Relaxed crystal structures

NaPt3AlGe (Imm2), relaxed in r2SCAN:
{"group": "Imm2", "cell": {"a": 7.359, "b": 9.749, "c": 5.808}, "sites": [["Na", "2a", 0, 0, 0], ["Na", "2b", 0, 0.5, 0.4218], ["Pt", "4c", 0.2221, 0, 0.473], ["Pt", "8e", 0.2053, 0.2491, 0.2238], ["Al", "4d", 0, 0.3519, 0.925], ["Ge", "4d", 0, 0.1903, 0.5464]]}

LiPt2Al4 (R-3m), relaxed in r2SCAN:
{"group": "R-3m", "cell": {"a": 4.244, "c": 20.532}, "sites": [["Li", "3a", 0, 0, 0], ["Pt", "6c", 0, 0, 0.2522], ["Al", "6c", 0, 0, 0.1287], ["Al", "6c", 0, 0, 0.3822]]}

Li2Pt3Al6 (P-3m1), relaxed in r2SCAN:
{"group": "P-3m1", "cell": {"a": 4.253, "c": 10.376}, "sites": [["Li", "2d", "1/3", "2/3", 0.6739], ["Pt", "1b", 0, 0, 0.5], ["Pt", "2d", "1/3", "2/3", 0.1717], ["Al", "2c", 0, 0, 0.2353], ["Al", "2d", "1/3", "2/3", 0.4198], ["Al", "2d", "1/3", "2/3", 0.9269]]}

Pt2CuAl4 (R-3m), relaxed in r2SCAN:
{"group": "R-3m", "cell": {"a": 4.227, "c": 20.522}, "sites": [["Cu", "3a", 0, 0, 0], ["Pt", "6c", 0, 0, 0.2511], ["Al", "6c", 0, 0, 0.1282], ["Al", "6c", 0, 0, 0.38]]}

Li2MgPt2Al3 (P-4m2), relaxed in r2SCAN:
{"group": "P-4m2", "cell": {"a": 4.332, "c": 6.124}, "sites": [["Mg", "1a", 0, 0, 0], ["Al", "1b", 0.5, 0.5, 0], ["Al", "1c", 0.5, 0.5, 0.5], ["Al", "1d", 0, 0, 0.5], ["Pt", "2g", 0, 0.5, 0.2648], ["Li", "2g", 0, 0.5, 0.7449]]}

Li2Pt3Al6 (P-3m1), relaxed in PBEsol:
{"group": "P-3m1", "cell": {"a": 4.247, "c": 10.358}, "sites": [["Li", "2d", "1/3", "2/3", 0.6737], ["Pt", "1b", 0, 0, 0.5], ["Pt", "2d", "1/3", "2/3", 0.172], ["Al", "2c", 0, 0, 0.2354], ["Al", "2d", "1/3", "2/3", 0.4197], ["Al", "2d", "1/3", "2/3", 0.9268]]}

Li2Pt3Al6 (Immm), relaxed in r2SCAN:
{"group": "Immm", "cell": {"a": 4.239, "b": 12.638, "c": 6.051}, "sites": [["Li", "4g", 0, 0.3337, 0], ["Pt", "2c", 0.5, 0.5, 0], ["Pt", "4h", 0, 0.3273, 0.5], ["Al", "4j", 0.5, 0, 0.2333], ["Al", "8l", 0, 0.1593, 0.239]]}

MgPt2Al4 (R-3m), relaxed in r2SCAN:
{"group": "R-3m", "cell": {"a": 4.302, "c": 20.924}, "sites": [["Mg", "3a", 0, 0, 0], ["Pt", "6c", 0, 0, 0.2522], ["Al", "6c", 0, 0, 0.1317], ["Al", "6c", 0, 0, 0.3915]]}
